Relaxed surfaces of TmBO3 (C2/c)

Miller indices refer to the conventional cell with roughly a = 11.2 Å, b = 6.5 Å, c = 9.5 Å, beta = 112.8°. A slab's termination, or an adsorbate's site, needn't be the most stable one. Unless it was free, the lattice is the bulk crystal's, which may come from another functional.

A (010) slab (24 B, 72 O and 24 Tm atoms), relaxed in r2SCAN:
120
Lattice="9.4397 0 0 4.3139 10.2821 0 0 0 27.6975" pbc="T T F"
O 10.459 4.671 7.919
O 8.014 5.611 7.919
B 7.631 1.313 8.087
O 8.974 1.321 8.113
O 6.694 2.286 8.111
O 11.779 7.996 8.111
O 9.5 8.961 8.113
B 10.842 8.969 8.087
O 7.08 0 8.247
B 9.237 5.141 8.506
O 2.841 1.16 8.563
O 6.193 9.122 8.563
Tm 1.15 2.545 9.032
Tm 7.884 7.737 9.032
Tm 4.942 0.878 9.072
Tm 6.642 4.278 9.073
Tm 11.831 6.004 9.073
Tm 4.091 9.404 9.072
B 2.36 0 9.349
O 8.794 3.975 9.423
O 9.68 6.307 9.423
O 4.517 5.141 9.672
O 4.864 2.838 10.04
O 4.169 7.444 10.04
O 2.566 3.862 10.067
O 6.468 6.42 10.067
O 1.214 0.492 10.177
O 7.82 9.79 10.177
B 3.973 3.901 10.372
B 5.06 6.381 10.372
B 8.722 3.889 10.891
B 9.751 6.393 10.891
O 5.93 0.508 11.009
O 12.543 9.774 11.009
O 7.29 3.841 11.206
O 11.184 6.441 11.206
O 9.622 2.836 11.275
O 8.852 7.446 11.275
O 9.237 5.141 11.541
B 7.08 0 11.715
O 4.041 4.024 11.865
O 4.992 6.258 11.865
Tm 0.395 0.86 12.177
Tm 5.792 2.56 12.234
Tm 3.242 7.722 12.234
Tm 8.639 9.422 12.177
Tm 1.793 4.249 12.292
Tm 7.24 6.033 12.292
O 7.579 1.122 12.58
O 10.894 9.16 12.58
B 4.517 5.141 12.729
O 2.36 0 12.985
O 4.322 1.288 13.263
O 2.025 2.305 13.267
O 7.008 7.977 13.267
O 4.712 8.994 13.263
O 5.665 4.641 13.433
O 3.369 5.642 13.433
B 2.922 1.241 13.623
B 6.112 9.041 13.623
B 7.642 1.241 14.075
B 10.832 9.041 14.075
O 10.384 4.641 14.264
O 8.089 5.642 14.264
O 9.041 1.288 14.434
O 6.745 2.305 14.431
O 11.728 7.977 14.431
O 9.432 8.994 14.434
O 7.08 0 14.713
B 9.237 5.141 14.969
O 2.86 1.122 15.118
O 6.174 9.16 15.118
Tm 6.513 4.249 15.405
Tm 11.96 6.033 15.405
Tm 5.114 0.86 15.521
Tm 10.512 2.56 15.463
Tm 7.962 7.722 15.463
Tm 13.359 9.422 15.521
O 8.761 4.024 15.832
O 9.712 6.258 15.832
B 2.36 0 15.982
O 4.517 5.141 16.157
O 4.902 2.836 16.422
O 4.132 7.446 16.422
O 2.57 3.841 16.492
O 6.464 6.441 16.492
O 1.211 0.508 16.689
O 7.823 9.774 16.689
B 4.002 3.889 16.806
B 5.032 6.393 16.806
B 8.693 3.901 17.325
B 9.78 6.381 17.325
O 5.934 0.492 17.521
O 12.54 9.79 17.521
O 7.286 3.862 17.631
O 11.187 6.42 17.631
O 9.584 2.838 17.658
O 8.889 7.444 17.658
O 9.237 5.141 18.026
B 7.08 0 18.348
O 4.074 3.975 18.274
O 4.96 6.307 18.274
Tm 9.662 0.878 18.626
Tm 1.922 4.278 18.624
Tm 7.112 6.004 18.624
Tm 8.811 9.404 18.626
Tm 5.87 2.545 18.666
Tm 12.604 7.737 18.666
O 7.561 1.16 19.134
O 10.913 9.122 19.134
B 4.517 5.141 19.192
O 2.36 0 19.451
B 2.911 1.313 19.61
O 4.254 1.321 19.585
O 1.974 2.286 19.587
O 7.059 7.996 19.587
O 4.78 8.961 19.585
B 6.122 8.969 19.61
O 5.739 4.671 19.779
O 3.295 5.611 19.779

A (31-1) slab (24 B, 72 O and 24 Tm atoms), relaxed in r2SCAN:
120
Lattice="9.4797 0 0 -4.4208 10.2517 0 0 0 27.6888" pbc="T T F"
O 0.437 1.168 7.94
O 2.826 2.231 7.892
O -0.949 4.536 8.1
B -0.036 5.515 8.084
O 1.31 5.574 8.107
B -1.168 8.148 8.075
O -2.51 8.177 8.067
O -0.199 9.087 8.112
O -0.644 6.819 8.29
B 1.638 1.74 8.506
O 6.135 2.252 8.588
O 5.117 4.541 8.574
Tm 4.404 0.951 9.005
Tm 8.317 2.53 9.04
Tm 2.963 4.222 9.016
Tm 6.766 5.866 9.083
Tm 1.397 7.684 9.127
Tm -3.952 9.512 9.069
O 2.173 0.586 9.434
O 1.141 2.869 9.402
B 5.62 3.389 9.359
O 3.449 8.566 9.664
O 3.038 6.267 10.003
O 5.353 7.216 10.047
O 1.516 9.867 10.018
O 8.262 0.602 10.084
O 4.442 2.893 10.185
O 6.753 3.904 10.195
B 3.965 7.294 10.353
B 2.902 9.811 10.375
B 2.176 0.475 10.899
B 1.094 2.962 10.864
O -1.716 6.341 11.002
O 0.598 7.332 11.015
O -0.304 3.031 11.227
O 2.029 4 11.246
O -3.2 9.652 11.213
O 3.554 0.402 11.296
O 1.616 1.707 11.53
B -0.577 6.83 11.728
O 3.889 7.425 11.852
O 2.932 9.66 11.867
Tm 3.652 2.577 12.22
Tm 7.637 4.252 12.17
Tm 2.195 5.93 12.244
Tm 6.153 7.683 12.231
Tm 0.682 9.464 12.248
Tm -0.378 0.886 12.289
O -0.087 5.707 12.577
O -1.046 7.964 12.569
B 3.398 8.532 12.728
O 5.66 3.436 12.982
O 5.293 1.133 13.266
O 7.582 2.106 13.274
O 3.756 4.788 13.256
O 6.077 5.742 13.258
O 2.231 8.027 13.418
O 4.552 9.024 13.439
B 6.195 2.188 13.62
B 5.147 4.697 13.612
B -0.053 5.579 14.077
B -1.101 8.089 14.068
O 0.541 1.253 14.25
O 2.863 2.25 14.271
O -0.984 4.535 14.431
O 1.337 5.489 14.432
O -2.489 8.171 14.415
O -0.2 9.144 14.423
O -0.567 6.841 14.706
B 1.695 1.744 14.961
O 6.139 2.313 15.119
O 5.18 4.57 15.112
Tm 4.411 0.813 15.441
Tm 2.898 4.347 15.445
Tm -4.008 9.391 15.4
Tm -1.06 2.594 15.458
Tm -2.544 6.025 15.519
Tm 1.442 7.7 15.468
O 2.161 0.617 15.822
O 1.204 2.852 15.837
B 5.67 3.447 15.961
O 3.478 8.57 16.159
O 3.065 6.277 16.442
O 1.539 9.875 16.393
O 8.293 0.624 16.476
O 5.398 7.246 16.462
O 4.495 2.945 16.674
O 6.81 3.936 16.687
B 4 7.315 16.825
B 2.917 9.802 16.79
B 2.192 0.466 17.314
B 1.128 2.983 17.336
O -1.66 6.373 17.493
O 0.651 7.383 17.503
O -0.26 3.061 17.642
O -3.169 9.675 17.604
O 3.577 0.41 17.671
O 2.056 4.01 17.686
O 1.644 1.711 18.025
B -0.527 6.887 18.33
O 3.952 7.407 18.287
O 2.921 9.691 18.255
Tm 9.045 0.765 18.619
Tm 3.697 2.592 18.561
Tm -1.673 4.41 18.606
Tm -3.224 7.747 18.649
Tm 2.13 6.055 18.673
Tm 0.689 9.326 18.684
O -0.024 5.736 19.115
O -1.041 8.025 19.101
B 3.455 8.536 19.183
O 5.737 3.458 19.398
O 5.292 1.19 19.577
B 6.261 2.129 19.614
O 7.604 2.099 19.622
O 3.783 4.703 19.582
B 5.129 4.761 19.605
O 6.042 5.74 19.588
O 4.656 9.109 19.749
O 2.268 8.046 19.797
